Relaxed point defects in NiLiMg2O4 (Cmce)

Each is one defect in a periodic cell, named by the atoms that it adds and removes. Nearby atoms may have rearranged, and its site needn't be the most stable one. Unless it was free, the lattice is the bulk crystal's, which may come from another functional.

One O vacancy (Li16Mg32Ni16O63, net moment 1.4 μB), relaxed in r2SCAN+U:
127
Lattice="8.2533 -5.8431 5.8429 16.5067 0 11.6858 0 0 11.6858" pbc="T T T"
Mg 2.066 -1.458 1.465
O 4.127 -1.391 4.343
Mg 6.187 -4.371 4.394
Mg 2.074 -1.46 4.377
Ni 4.113 -2.913 5.835
O 6.349 0.001 5.846
O 6.045 -2.93 5.864
O 4.123 -1.542 7.229
Mg 6.185 -1.468 7.298
O 8.253 -1.628 7.361
O 6.367 -2.951 8.736
O 10.14 -2.951 8.736
O 10.443 -5.822 8.757
Ni 8.253 -2.84 8.848
O 2.216 -0.001 8.773
O 6.039 -0.011 8.76
O 10.468 -0.011 8.76
O 8.253 -4.32 10.071
O 4.126 -1.384 10.136
O 12.381 -1.384 10.136
Mg 6.185 -4.38 10.227
Mg 10.321 -4.38 10.227
Mg 2.056 -1.448 10.229
Mg 6.182 -1.446 10.231
Mg 10.325 -1.446 10.231
Mg 14.45 -1.448 10.229
O 12.383 -4.297 10.305
O 8.253 -1.414 10.268
O 10.158 -5.841 11.687
Li 12.38 -5.842 11.692
Ni 4.127 -2.92 11.689
O 6.04 -2.924 11.676
Li 8.253 -2.9 11.712
O 10.467 -2.924 11.676
Ni 12.38 -2.92 11.689
O 14.291 -2.912 11.685
Li 4.145 -0.009 11.672
O 6.339 0 11.685
O 10.167 0 11.685
Li 12.362 -0.009 11.672
O 8.253 -4.457 13.079
O 16.507 -4.454 13.074
O 4.135 -1.533 13.061
O 12.371 -1.533 13.061
O 12.38 -4.477 13.217
Mg 10.321 -4.384 13.159
Mg 14.439 -4.379 13.154
Mg 18.574 -4.379 13.154
Mg 6.199 -1.473 13.152
O 8.253 -1.485 13.156
Mg 10.308 -1.473 13.152
Mg 14.441 -1.458 13.151
O 16.507 -1.399 13.178
Ni 12.379 -5.842 14.606
Li 16.507 -5.817 14.631
O 6.301 -2.927 14.616
Ni 8.253 -2.926 14.609
O 10.205 -2.927 14.616
Li 12.381 -2.925 14.609
O 14.552 -2.915 14.604
Ni 16.507 -2.92 14.604
O 18.461 -2.915 14.604
Li 20.633 -2.925 14.609
Ni 4.145 -0.006 14.616
O 6.065 -0.005 14.615
Li 8.253 -0.007 14.601
O 10.442 -0.005 14.615
Ni 12.362 -0.006 14.616
Li 16.507 -0.144 14.75
O 16.507 -4.37 16.047
O 12.379 -1.391 16.028
Mg 10.32 -4.371 16.08
Mg 14.45 -4.368 16.064
Mg 18.564 -4.368 16.064
O 8.253 -4.345 16.142
Mg 6.181 -1.453 16.056
Mg 10.326 -1.453 16.056
Mg 14.433 -1.46 16.063
O 8.253 -1.371 16.132
O 12.388 -4.308 16.156
O 20.625 -4.308 16.156
O 16.507 -1.404 16.163
Li 8.253 -2.779 17.386
Ni 16.507 -5.839 17.532
O 10.462 -2.93 17.55
Ni 12.394 -2.913 17.521
O 14.295 -2.916 17.525
Li 16.507 -2.929 17.523
O 18.718 -2.916 17.525
O 10.157 0.001 17.532
O 10.2 -5.8 17.572
O 22.813 -5.8 17.572
Ni 16.507 -0.015 17.552
O 16.507 -4.436 18.927
O 12.384 -1.542 18.915
Mg 10.524 -4.392 18.992
Mg 14.468 -4.397 18.989
Mg 18.546 -4.397 18.989
Mg 22.489 -4.392 18.992
Mg 10.321 -1.468 18.984
Mg 14.448 -1.471 18.989
O 16.507 -1.542 19.05
Mg 18.566 -1.471 18.989
O 12.457 -4.432 19.064
O 20.556 -4.432 19.064
O 22.57 -5.822 20.442
O 14.594 -2.927 20.445
Ni 16.507 -2.924 20.448
O 18.419 -2.927 20.445
Li 12.459 -2.906 20.462
Li 20.555 -2.906 20.462
O 14.291 -0.001 20.459
Li 16.507 -0.03 20.452
O 16.507 -4.318 21.835
Mg 14.449 -4.374 21.91
Mg 18.565 -4.374 21.91
O 16.507 -1.475 21.895
O 20.63 -4.297 21.991
Li 16.507 -2.917 23.344
Ni 16.507 -0.078 23.296
Ni 16.507 -5.819 23.356
Li 20.633 -5.842 23.378
O 22.855 -5.841 23.373
O 18.723 -2.912 23.371
Mg 22.693 -4.384 24.845
O 20.634 -4.477 24.903
Ni 20.634 -5.842 26.292
